Relaxed structures: Fm-3m RbBr(100) on I41/a HfGeO4(001)

1 cell of RbBr(100) on 1 of HfGeO4(001), with [01-1] along [100]; the film is strained by −0.1% and −0.1% in the plane and +0.3% along its normal. The learned potential PET-MAD placed the film on the substrate, for up to three pairs of terminations. DFT then relaxed up to 6 Å on each side of the interface, with the rest of the substrate held and the rest of the film rigid, and the same atoms of each slab alone.

The interface (6 Br, 7 Ge, 7 Hf, 28 O and 6 Rb atoms), relaxed in r2SCAN+rVV10:
54
Lattice="4.8456 0 0 0 4.8456 0 0 0 50.4" pbc="T T F"
O 1.048 1.24 6.599
O 3.796 3.604 6.599
Ge 0 4.843 7.318
Hf 2.422 2.421 7.575
O 3.603 0.878 8.268
O 1.244 3.966 8.268
O 1.32 1.579 9.29
O 3.525 3.266 9.291
Ge 0 2.422 10.107
Hf 2.423 4.844 10.102
O 4.005 1.115 10.957
O 0.842 3.731 10.957
O 1.584 1.122 11.872
O 3.261 3.724 11.872
Hf 0 0 12.735
Ge 2.423 2.423 12.735
O 3.724 1.584 13.598
O 1.122 3.261 13.598
O 1.122 0.839 14.485
O 3.724 4.007 14.485
Ge 2.423 0 15.348
Hf 0 2.423 15.348
O 3.261 1.301 16.211
O 1.584 3.545 16.211
O 0.839 1.301 17.098
O 4.007 3.545 17.098
Ge 0 0 17.961
Hf 2.423 2.423 17.961
O 3.543 0.835 18.816
O 1.3 4.01 18.818
O 1.303 1.583 19.741
O 3.54 3.261 19.731
Ge 4.84 2.419 20.593
Hf 2.418 4.842 20.589
O 3.995 1.103 21.417
O 0.842 3.732 21.421
O 1.529 1.145 22.43
O 3.308 3.69 22.378
Hf 4.829 4.822 23.178
Ge 2.438 2.427 23.29
O 3.667 1.434 24.068
O 1.221 3.427 24.086
Br 4.011 4.223 26.476
Rb 1.566 1.83 26.6
Rb 3.973 4.226 29.948
Br 1.55 1.803 29.979
Rb 1.537 1.794 33.39
Br 3.96 4.216 33.39
Br 1.537 1.794 36.828
Rb 3.96 4.216 36.828
Rb 1.549 1.802 40.273
Br 3.955 4.216 40.266
Br 1.536 1.793 43.693
Rb 3.96 4.217 43.694

The strained slab of Fm-3m RbBr(100) alone (6 Br and 6 Rb atoms), relaxed in r2SCAN+rVV10:
12
Lattice="4.8456 0 0 0 4.8456 0 0 0 30.24" pbc="T T F"
Rb 1.501 1.79 6.549
Br 3.926 4.21 6.537
Rb 3.947 4.203 9.947
Br 1.521 1.785 9.962
Rb 1.52 1.781 13.398
Br 3.942 4.203 13.398
Br 1.52 1.781 16.836
Rb 3.942 4.203 16.836
Rb 1.531 1.789 20.282
Br 3.937 4.204 20.274
Br 1.518 1.78 23.702
Rb 3.942 4.204 23.703
